Ag3Ga2InSeS5 (P1)

Ag3Ga2InSeS5 was modelled from Ag3Ga2AlSe6 (I-4; itself a constructed crystal) by replacing 83.3% of the Se by S in an ordered pattern, then replacing Al by In.

Method
The geometry is from r2SCAN (VASP, 450 eV cutoff). Values from the hybrid HSE06 (VASP) follow a separate relaxation.

Computing times, on virtual CPUs of a shared Intel Xeon server
Method | k-points | One run
r2SCAN (VASP) | 6×6×2 | not given
r2SCAN (GPAW) | 6×6×2 | 17 min on 8 CPUs
HSE06 (VASP) | 2×2×1 | not given
One run is the wall time to compute the 24-atom cell from scratch, at fixed geometry with those k-points, plus any analysis of its bands, orbitals and charges, which differs between methods. Semilocal runs correct the energies, forces and stresses of HSE06 (VASP) for a coarse k-mesh, and a single run's time leaves them out.

The formation energy's elemental references include the S8 molecule. The HSE06 k-mesh is coarse, which can put its gap about 0.1 eV off.

Structure
The crystal is triclinic (P1). Its primitive cell in POSCAR format:
Ag3Ga2InSeS5
1.0
0.0001 -5.8334 -0.0088
-5.8319 0.0001 -0.0125
2.8811 -2.9408 -16.2353
In Ga S Se Ag
2 4 10 2 6
Direct
0.0811 0.4241 0.8325
0.4137 0.0828 0.1675
0.4996 0.5064 0.9999
0.7574 0.751 0.5
0.1732 0.8262 0.658
0.838 0.1718 0.3421
0.3506 0.6352 0.7402
0.1114 0.3509 0.26
0.6799 0.308 0.0795
0.7745 0.6944 0.9217
0.2317 0.7777 0.0786
0.3049 0.2445 0.9202
0.0083 0.965 0.4226
0.4625 0.9956 0.578
0.5885 0.4598 0.4215
0.967 0.5754 0.578
0.8907 0.1099 0.7401
0.6371 0.8907 0.2596
0.0009 0.0106 0.0002
0.2598 0.2527 0.5001
0.3176 0.6564 0.3466
0.6553 0.3411 0.6533
0.5636 0.9069 0.8349
0.9326 0.5628 0.165

Properties
Property | r2SCAN | HSE06
Band gap (eV) | 1.18 | 1.88
Formation energy (eV/atom) | −0.602 | −0.595
Volume per atom (Å³) | 23.02 | 23.23
Harmonic-mean electron mass (m_e) | 0.152 | n/a

In r2SCAN the gap is direct; the valence edge is mainly S p and Ag d. PBEsol in the program VASP disagrees on the band gap, giving 0.62 eV.

Stability
At 0 K, the machine-learned potential PET-OMat-S finds no imaginary vibration at the zone centre.